Relaxed structures: amorphous Zr64Y36 oxynitride with 28% N

A learned potential made each cell by melting and quenching, and DFT then relaxed it at 0 K.

A cell of the glass, with its volume free (N18O46Y14Zr26), relaxed in r2SCAN+rVV10:
104
Lattice="11.2319 0 0 0 11.2319 0 0 0 11.2319" pbc="T T T"
N 2.04 1.755 0.173
O 5.31 7.237 0.52
O 7.214 8.942 0.484
Y 0.408 7.39 0.835
Zr 3.177 3.006 1.162
Y 8.507 10.43 1.188
Y 0.659 0.29 1.343
Zr 3.839 6.167 1.304
Y 7.986 6.989 1.331
Zr 10.091 4.222 1.373
Zr 6.255 1.52 1.699
O 10.468 2.233 1.703
Zr 5.415 9.083 1.709
O 8.215 4.838 1.847
O 9.444 8.48 2.015
O 0.719 9.286 1.984
O 10.714 6.026 2.273
O 3.711 10.13 2.268
O 1.841 3.881 2.382
O 2.022 6.654 2.531
N 4.405 2.043 2.623
N 6.306 10.886 2.599
N 4.71 4.96 2.796
O 4.192 7.741 2.845
O 9.882 11.206 2.842
O 6.739 7.896 2.964
N 7.647 2.084 3.051
O 1.816 0.281 3.401
Y 2.279 8.871 3.411
Zr 9.679 2.027 3.633
Zr 0.907 5.229 3.573
Zr 3.874 0.313 3.7
O 10.495 3.936 3.668
Zr 10.192 9.417 3.661
Y 7.221 4.379 3.769
Zr 4.161 3.248 4.395
Zr 4.122 6.325 4.358
Zr 7.011 11.226 4.62
O 8.222 6.128 4.776
O 2.712 4.839 4.853
Zr 7.218 7.878 4.862
N 8.56 9.503 4.869
N 0.583 9.375 5.013
O 10.789 1.16 5.114
N 5.472 1.328 5.283
O 2.74 7.632 5.331
O 8.559 3.193 5.351
Zr 1.298 0.11 5.468
N 2.774 2.088 5.533
O 0.284 6.085 5.511
N 5.573 4.15 5.592
N 3.342 10.615 5.578
N 5.451 7.052 5.71
O 6.176 9.709 5.8
Y 9.602 4.956 6.146
O 8.047 0.796 6.222
Zr 0.85 7.872 6.421
Zr 6.892 2.592 6.665
Y 4.23 8.759 6.687
Zr 4.017 1.031 6.833
Y 2.008 3.928 6.769
O 11.131 3.526 7.014
Y 10.102 1.606 7.147
Y 8.173 9.889 7.222
O 7.434 4.655 7.346
Zr 5.662 5.679 7.27
O 0.878 0.221 7.525
O 10.314 8.515 7.48
O 3.838 4.898 7.865
O 7.68 7.79 7.856
N 1.984 8.212 8.148
N 5.555 1.946 8.23
O 2.875 2.472 8.353
O 8.365 2.488 8.443
N 9.689 5.318 8.448
N 4.656 7.428 8.545
O 1.409 5.183 8.56
O 9.387 11.168 8.564
O 3.792 11.066 8.708
O 6.653 10.196 8.817
Zr 9.359 7.202 8.97
Zr 2.868 6.515 9.073
Y 11.1 9.894 9.084
N 11.116 2.06 9.397
Zr 4.492 3.4 9.412
Zr 11.125 4.173 9.351
Zr 7.943 4.543 9.434
O 5.918 4.754 9.378
Zr 1.744 1.2 9.488
Zr 5.665 0.367 9.742
Y 6.376 8.105 9.798
Y 3.139 9.356 10.014
Zr 9.26 1.457 10.114
N 8 6.459 10.326
O 10.561 8.159 10.306
O 1.452 10.559 10.432
O 9.157 3.49 10.758
O 4.998 2.168 11.045
O 3.548 4.615 11.043
O 2.53 7.334 10.984
O 4.939 10.034 11.01
O 0.052 5.101 11.149
O 10.106 11.118 11.146
O 7.369 0.83 11.152

A cell of the glass, with its volume free (N17O45Y15Zr24), relaxed in r2SCAN+rVV10:
101
Lattice="11.2111 0 0 0 11.2111 0 0 0 11.2111" pbc="T T T"
O 6.205 1.083 0.031
N 0.202 5.534 0.054
O 0.037 10.883 0.131
O 3.608 2.069 0.234
O 3.078 4.775 0.479
Zr 4.477 0.136 0.699
Zr 10.558 3.729 0.738
O 6.625 6.771 0.829
O 2.489 7.799 0.844
Y 9.011 6.85 0.987
Y 7.871 1.98 1.133
Zr 9.509 10.032 1.334
O 8.723 4.507 1.419
Zr 0.915 0.921 1.605
Zr 1.664 6.012 1.584
O 10.697 8.256 1.831
O 7.967 8.967 1.822
O 2.623 10.994 1.941
Zr 3.637 3.473 1.981
O 8.439 0.284 2.432
N 10.783 2.419 2.366
O 5.021 10.265 2.357
O 5.334 4.47 2.452
O 4.973 1.896 2.715
Y 3.017 8.891 2.7
O 10.885 10.994 2.729
O 2.165 2.148 2.936
N 11.002 5.261 2.862
Y 6.095 6.522 2.967
N 2.479 4.75 3.072
O 8.562 6.674 3.198
O 1.536 7.37 3.197
N 7.977 2.649 3.377
Y 6.926 10.27 3.528
Zr 8.94 4.562 3.603
Zr 0.824 3.633 3.739
Zr 10.731 7.263 3.787
O 4.239 7.465 3.846
Y 3.619 0.633 3.905
Zr 9.741 1.232 3.861
Zr 6.185 3.158 3.98
O 6.594 8.37 4.548
N 7.016 5.074 4.596
O 9.499 8.708 4.726
O 2.739 9.968 4.694
Y 2.691 6.167 4.83
O 10.186 3.217 4.885
O 5.34 11.044 5.135
O 8.316 0.267 5.243
O 10.917 0.391 5.402
O 9.561 5.855 5.386
O 0.697 6.999 5.447
Zr 7.943 7.237 5.496
O 1.233 4.291 5.686
Y 4.543 9.053 5.69
O 2.999 1.662 5.886
N 6.182 2.397 5.983
N 4.107 4.743 6.238
Zr 9.674 10.09 6.307
Y 1.588 11.106 6.503
Y 6.456 4.525 6.715
Zr 10.477 4.498 6.721
Zr 7.887 1.596 6.828
N 3.107 7.632 6.833
O 6.309 6.758 6.921
Zr 4.709 1.026 7.048
Zr 2.657 3.598 7.112
O 8.561 8.427 7.08
Zr 1.002 7.763 7.242
N 0.132 9.536 7.343
N 8.638 3.519 7.385
N 3.773 10.487 7.481
Zr 4.274 6.29 7.688
O 9.006 0.139 7.972
N 10.766 6.329 8.025
O 6.493 0.813 8.218
O 0.547 3.829 8.225
O 0.943 0.922 8.412
N 3.698 2.29 8.525
N 2.922 5.032 8.701
Zr 9.324 7.808 8.903
O 6.091 4.853 9.208
Y 3.56 9.161 9.209
O 1.581 7.729 9.329
Zr 0.998 5.532 9.368
Y 8.251 4.224 9.482
O 4.642 7.325 9.454
O 7.39 8.827 9.496
Y 10.281 0.94 9.686
Zr 2.312 1.343 9.753
Zr 6.976 10.817 9.822
N 8.427 6.34 9.902
Y 4.278 3.909 10.044
Zr 6.496 7.076 10.134
O 5.227 10.021 10.527
O 2.731 10.738 10.54
O 9.928 8.596 10.644
N 9.271 2.707 10.679
O 8.611 11.171 10.943
O 0.85 2.189 11.047
Y 0.853 8.837 11.085

A cell of the glass, with its volume free (N17O44Y13Zr25), relaxed in r2SCAN+rVV10:
99
Lattice="11.0544 0 0 0 11.0544 0 0 0 11.0544" pbc="T T T"
O 7.766 3.899 0.124
Y 6.442 2.077 0.315
N 7.643 6.688 0.342
Zr 7.001 9.085 0.258
Y 1.301 6.421 0.514
Zr 0.135 2.953 0.617
N 4.91 4.696 0.668
Zr 3.898 8.757 0.836
Zr 11.04 10.045 0.871
Zr 3.002 0.961 0.971
O 6.863 10.99 1.092
Zr 9.004 5.104 1.196
O 10.356 1.027 1.522
N 9.217 9.45 1.471
O 4.536 1.984 1.925
N 5.785 8.349 2.036
N 3.932 10.469 1.979
O 1.859 2.43 2.095
O 2.18 5.15 2.061
N 2.279 8.167 2.069
O 1.379 10.875 2.149
O 9.993 3.586 2.239
Y 5.934 6.056 2.202
O 10.414 6.563 2.269
Zr 3.607 3.787 2.464
Zr 8.638 0.201 2.579
O 7.271 1.751 2.649
Zr 8.928 7.853 2.803
Zr 5.675 10.957 2.911
O 8.001 5.969 3.069
Zr 0.491 1.326 3.473
O 5.535 4.192 3.472
Zr 2.598 9.734 3.514
N 7.448 9.862 3.701
Y 2.203 6.629 3.791
N 4.488 6.62 4.004
Y 10.125 4.868 4.125
N 9.841 0.426 4.343
Zr 6.679 2.836 4.355
Zr 5.806 8.18 4.409
O 3.169 3.948 4.501
O 9.724 8.295 4.52
N 4.585 9.746 4.57
O 1.799 0.327 4.651
O 5.627 1.122 4.673
O 0.34 2.908 4.74
O 8.479 3.544 4.906
O 1.631 8.575 4.923
N 0.854 5.602 5.258
Zr 4.703 5.099 5.458
Zr 8.838 9.879 5.507
O 9.186 5.966 5.845
Zr 1.664 3.972 6.112
Y 9.749 2.163 6.162
N 6.071 3.675 6.219
O 6.169 6.544 6.154
O 6.941 9.099 6.202
Zr 5.675 10.738 6.171
Y 10.892 7.257 6.442
Y 1.123 10.217 6.393
Zr 7.639 5.126 6.647
O 7.812 0.645 6.694
O 3.253 5.345 6.892
N 10.07 9.351 7.072
O 10.856 0.729 7.39
N 0.203 3.355 7.434
O 4.698 9.474 7.537
O 8.423 3.382 7.644
O 5.152 0.941 7.702
O 1.795 8.106 7.745
O 2.696 2.668 7.855
Zr 6.739 2.234 7.956
Y 6.322 8.076 8.177
O 2.214 10.837 8.265
O 10.649 6.398 8.416
Zr 1.007 1.806 8.612
O 7.765 5.942 8.576
Zr 3.052 6.575 8.55
Y 9.123 10.861 8.736
Y 9.994 4.358 8.882
O 5.009 6.412 9.024
Zr 4.224 10.727 9.135
O 5.843 3.481 9.289
N 7.992 9.051 9.439
Zr 1.406 9.198 9.402
O 7.502 1.243 9.53
Y 3.634 3.429 9.63
O 2.314 5.216 9.723
Y 9.305 7.353 9.78
O 10.457 2.365 9.908
O 11.027 10.699 10.009
N 5.259 9.28 10.236
Zr 6.364 5.286 10.278
O 2.704 7.788 10.25
O 4.431 1.326 10.432
O 1.915 2.272 10.584
O 2.663 10.292 10.722
O 0.132 8.247 10.773
N 10.63 4.915 11.035

A cell of the glass, with its volume free (N18O44Y14Zr25), relaxed in r2SCAN+rVV10:
101
Lattice="11.1823 0 0 0 11.1823 0 0 0 11.1823" pbc="T T T"
N 5.589 0.924 0.086
O 2.668 3.584 0.077
N 5.546 3.981 0.246
O 10.453 8.099 0.245
Zr 4.102 10.595 0.307
Y 9.781 3.065 0.508
Y 1.514 7.548 0.999
O 8.181 1.573 1.148
O 8.128 4.509 1.116
Zr 9.423 6.362 1.082
N 5.664 9.234 1.139
Zr 1.576 1.991 1.203
N 3.684 6.652 1.187
Zr 3.922 4.66 1.326
Y 10.204 10.054 1.387
O 2.942 9.258 1.638
O 3.185 0.707 1.878
Zr 6.768 3.083 1.856
N 0.559 0.372 2.132
Y 7.142 10.696 2.135
O 0.018 2.964 2.341
O 0.508 6.205 2.378
Zr 4.588 8.055 2.42
O 2.675 3.31 2.466
O 8.654 9.027 2.5
O 0.504 8.885 2.697
O 5.085 3.934 2.864
O 6.227 1.378 3.103
Zr 1.945 10.42 3.098
O 9.05 6.311 3.228
O 9.016 0.503 3.545
O 5.679 6.645 3.533
Y 4.088 2.022 3.552
Y 1.318 4.451 3.688
O 6.098 9.502 3.671
N 7.412 3.695 3.824
Zr 10.899 1.384 3.884
Zr 10.837 7.434 3.924
Y 7.595 7.87 4.117
O 3.649 8.632 4.329
O 3.445 0.107 4.449
Zr 7.822 1.788 4.62
Zr 5.589 4.936 4.652
O 3.232 5.16 4.653
Zr 8.934 4.7 4.867
O 10.888 5.426 4.862
N 0.731 10.95 4.902
N 1.426 2.48 5.041
N 9.722 2.683 5.085
O 9.432 8.29 5.29
Zr 4.983 9.951 5.256
O 4.78 2.83 5.514
O 7.332 5.891 5.516
N 0.881 7.611 5.56
O 6.725 0.13 5.652
Y 3.029 7.095 5.752
Zr 2.148 0.744 6.053
O 6.283 8.671 6.288
Y 11.058 9.472 6.446
O 7.353 2.628 6.519
Zr 0.122 3.185 6.641
O 4.855 5.748 6.568
Zr 11.029 6.26 6.92
N 4.171 11.12 6.943
Zr 5.644 1.481 7.042
Y 3.379 4.008 7.033
N 9.623 4.68 6.98
Zr 7.581 10.135 7.314
N 1.225 4.91 7.356
Y 6.628 6.692 7.488
O 1.38 10.642 7.644
O 1.782 2.128 7.712
O 3.144 8.152 7.676
O 9.483 10.248 7.774
Zr 8.521 3.255 8.007
O 10.3 2.129 8.085
O 4.913 2.828 8.221
O 10.624 7.823 8.241
N 6.922 0.483 8.416
Zr 3.291 10.078 8.475
O 7.464 4.958 8.559
O 7.652 8.578 8.711
O 3.344 4.763 9.082
Zr 0.732 0.882 9.286
Y 3.591 6.905 9.484
O 5.772 6.655 9.631
Zr 9.655 8.913 9.591
Y 1.209 4.58 9.819
N 4.5 9.203 9.889
O 8.154 2.839 10.003
N 2.719 0.378 10.065
Y 4.198 2.497 10.141
O 10.762 10.523 10.207
O 1.61 6.659 10.254
Zr 7.383 0.874 10.402
Zr 7.016 5.16 10.5
Zr 6.469 8.485 10.582
N 0.428 2.32 10.669
O 8.063 10.13 10.976
O 10.429 5.085 11.054
N 7.865 6.982 11.167

A cell of the glass, with its volume free (N18O46Y14Zr26), relaxed in r2SCAN+rVV10:
104
Lattice="11.2775 0 0 0 11.2775 0 0 0 11.2775" pbc="T T T"
O 4.74 4.583 0.049
O 7.563 3.363 0.082
O 8.535 6.364 0.341
O 5.172 7.63 0.498
Y 6.349 11.079 0.461
N 2.405 8.985 0.621
Y 2.962 0.045 0.814
N 10.502 4.223 0.829
O 0.03 7.078 0.779
O 7.349 9.079 0.823
O 10.493 9.704 0.766
Zr 5.647 3.056 0.984
O 0.836 0.907 1.081
Y 3.622 6.05 1.25
O 2.029 4.35 1.323
Zr 8.659 4.609 1.609
O 9.466 0.683 1.682
Y 9.34 8.107 1.842
O 3.975 1.971 1.962
O 6.648 1.464 2.115
O 5.02 10.516 2.129
Zr 0.348 5.423 2.298
Zr 5.711 8.604 2.347
O 6.581 4.588 2.358
Zr 2.2 8.674 2.744
Zr 11.236 11.001 2.697
O 2.16 10.756 2.88
N 4.035 7.671 2.976
N 9.634 5.913 3.062
Zr 8.424 1.355 3.232
Zr 2.599 3.23 3.153
O 8.928 3.259 3.151
N 11.221 9.034 3.158
N 3.953 4.676 3.528
N 1.453 6.766 3.518
N 7.463 8.391 3.551
Zr 5.045 0.969 3.673
N 0.654 3.85 3.763
O 9.456 10.997 4.081
Zr 5.868 4.52 4.219
O 6.989 0.354 4.503
O 0.55 0.623 4.511
N 3.167 1.909 4.681
O 4.394 10.732 4.68
O 5.904 2.606 4.777
Zr 10.196 4.064 4.761
Zr 0.149 7.815 4.801
Y 3.334 6.469 4.899
Y 8.33 6.697 4.873
O 2.093 9.029 5.009
Zr 7.892 9.793 5
Zr 2.524 0.003 5.077
O 9.304 2.075 5.329
O 5.691 6.218 5.372
O 7.813 4.48 5.62
O 10.416 6.043 5.621
O 9.491 8.585 5.571
Zr 10.465 0.421 5.989
Y 7.306 1.813 6.283
O 2.367 5.155 6.484
O 6.569 9.178 6.463
Y 2.143 3.021 6.567
O 11.161 3.85 6.628
O 3.827 7.703 6.807
O 0.765 7.768 6.83
O 8.6 11.032 6.849
O 0.316 10.222 6.899
O 7.871 6.902 7.016
Zr 2.362 9.033 7.107
Zr 5.794 7.414 7.198
N 2.869 11.181 7.292
N 0.232 1.543 7.423
Y 0.547 5.762 7.529
Zr 7.777 5.032 7.618
Y 10.086 8.785 7.906
O 6.124 1.084 8.047
O 8.262 2.897 8.053
Zr 10.412 3.024 8.377
N 3.613 3.087 8.369
Y 7.002 10.259 8.379
O 9.543 5.117 8.541
Zr 1.105 0.125 8.607
N 6.043 5.637 8.581
Zr 4.134 1.25 8.929
O 5.559 8.512 8.987
O 2.148 9.156 9.15
O 8.309 8.718 9.175
O 11.174 7.387 9.278
O 0.527 4.164 9.371
Zr 4.228 4.896 9.364
N 10.965 10.241 9.575
Zr 7.256 2.113 9.748
O 2.33 1.034 10.058
O 10.515 1.833 10.06
N 3.184 6.482 10.06
N 7.953 0.3 10.192
Zr 3.796 8.465 10.292
Y 10.396 5.751 10.487
Y 7.041 7.517 10.482
O 4.566 10.545 10.519
N 5.42 1.845 10.626
Zr 0.607 8.689 10.767
Zr 9.875 0.092 10.934
Y 0.855 2.867 11.273

A cell of the glass, with its volume free (N17O45Y15Zr24), relaxed in r2SCAN+rVV10:
101
Lattice="11.2042 0 0 0 11.2042 0 0 0 11.2042" pbc="T T T"
Zr 7.256 1.115 0.501
O 0.616 9.975 0.462
Y 7.822 8.546 0.629
O 6.605 4.797 0.701
O 2.781 1.739 0.812
O 8.983 2.668 0.824
Zr 8.645 4.799 0.826
Zr 11.179 8.042 0.847
N 8.407 10.677 0.795
O 5.401 0.029 0.918
O 5.487 2.655 1.078
N 1.737 7.179 1.131
Y 3.801 6.312 1.325
O 9.174 6.906 1.394
Zr 4.514 9.458 1.584
Y 1.087 0.603 1.888
Zr 4.299 1.324 2.231
N 6.325 8.912 2.26
O 0.258 2.658 2.537
N 7.391 1.425 2.657
Zr 6.279 3.757 2.675
N 3.096 10.889 2.729
Zr 9.316 2.1 2.836
N 8.418 4.412 2.852
O 5.111 5.433 2.963
N 11.056 8.262 3.032
O 10.367 0.314 3.062
N 1.995 5.373 3.141
N 3.71 8.171 3.153
Zr 9.36 7.016 3.443
Zr 1.751 7.427 3.393
Zr 7.164 10.578 3.638
N 4.418 2.823 3.667
Zr 0.463 4.219 3.776
Y 5.703 7.388 3.918
O 5.396 0.46 4.036
O 8.567 8.823 3.977
Y 3.574 4.689 4.543
Y 10.385 10.011 4.644
Zr 4.051 10.155 4.612
N 10.344 5.638 4.679
O 9.735 2.898 4.755
O 6.696 3.489 4.793
O 7.698 6.484 4.768
Zr 8.431 4.514 5.09
N 5.882 9.323 5.056
O 8.361 11.044 5.278
Zr 5.259 2.106 5.473
O 1.484 7.142 5.523
O 4.505 6.398 5.681
N 1.246 3.897 5.753
O 2.637 9.495 5.806
O 0.437 0.061 5.972
Y 7.678 8.501 6.134
Y 11.054 2.084 6.337
O 3.972 0.494 6.429
N 4.289 3.665 6.529
Zr 0.326 5.864 6.466
O 9.632 9.232 6.777
Y 3.074 7.631 7.017
O 7.691 4.465 7.078
O 6.604 1.47 7.188
Zr 5.569 5.41 7.198
Zr 2.073 10.921 7.225
N 6.814 7.067 7.533
Y 8.589 0.008 7.562
Zr 2.499 3.621 7.586
O 1.601 1.752 7.67
O 9.444 2.304 7.769
N 10.218 6.619 7.828
O 1.921 5.614 7.897
O 1.418 9.053 8.019
O 4.148 9.199 8.339
O 6.849 9.909 8.31
Y 5.078 0.212 8.438
Zr 7.475 2.807 8.529
O 4.435 6.525 8.467
Zr 10.692 8.551 8.516
O 10.404 10.668 8.748
Y 8.325 6 8.778
O 6.043 4.366 8.967
Zr 5.783 8.07 8.951
O 3.687 2.778 9.229
N 2.793 11.195 9.295
O 1.099 3.499 9.435
O 8.595 1.159 9.858
O 6.129 1.85 9.888
O 8.442 4.098 9.863
O 0.768 7.627 9.976
Zr 2.141 1.706 10.088
Y 10.267 2.91 10.072
Y 2.447 9.136 10.082
O 7.14 7.284 10.243
Y 1.335 5.537 10.309
O 9.707 8.743 10.42
Zr 5.031 3.665 10.545
Zr 10.006 10.872 10.715
O 0.213 1.242 10.981
O 3.457 4.886 10.995
O 4.296 8.288 11.135
O 10.572 4.963 11.151
